Relaxed crystal structures

SiO2 (P43212), relaxed in r2SCAN+rVV10:
{"group": "P4_32_12", "cell": {"a": 7.518, "c": 8.339}, "sites": [["Si", "4a", 0.0904, 0.0904, 0], ["Si", "8b", 0.1159, 0.6807, 1.0138], ["O", "8b", 0.069, 0.3699, 0.4275], ["O", "8b", 0.1115, 0.8806, 0.4423], ["O", "8b", 0.1337, 0.218, 0.1494]]}

Er2Si2O7 (P21/c), relaxed in r2SCAN+rVV10:
{"group": "P2_1/c", "cell": {"a": 4.68, "b": 10.705, "c": 5.51, "beta": 96.09}, "sites": [["Er", "4e", 0.3876, 0.1504, 0.5931], ["Si", "4e", 0.1408, 0.6131, 0.3547], ["O", "2a", 0, 0, 0], ["O", "4e", 0.1184, 0.2043, 0.2543], ["O", "4e", 0.2949, 0.5516, 0.1298], ["O", "4e", 0.3798, 0.6835, 0.5408]]}

Sc2Si2O7 (P21/c), relaxed in r2SCAN+rVV10:
{"group": "P2_1/c", "cell": {"a": 4.671, "b": 10.16, "c": 5.276, "beta": 96.71}, "sites": [["Sc", "4e", 0.3946, 0.1525, 0.5921], ["Si", "4e", 0.1391, 0.6153, 0.346], ["O", "2a", 0, 0, 0], ["O", "4e", 0.1253, 0.2098, 0.2696], ["O", "4e", 0.2982, 0.5472, 0.1187], ["O", "4e", 0.3829, 0.6872, 0.544]]}
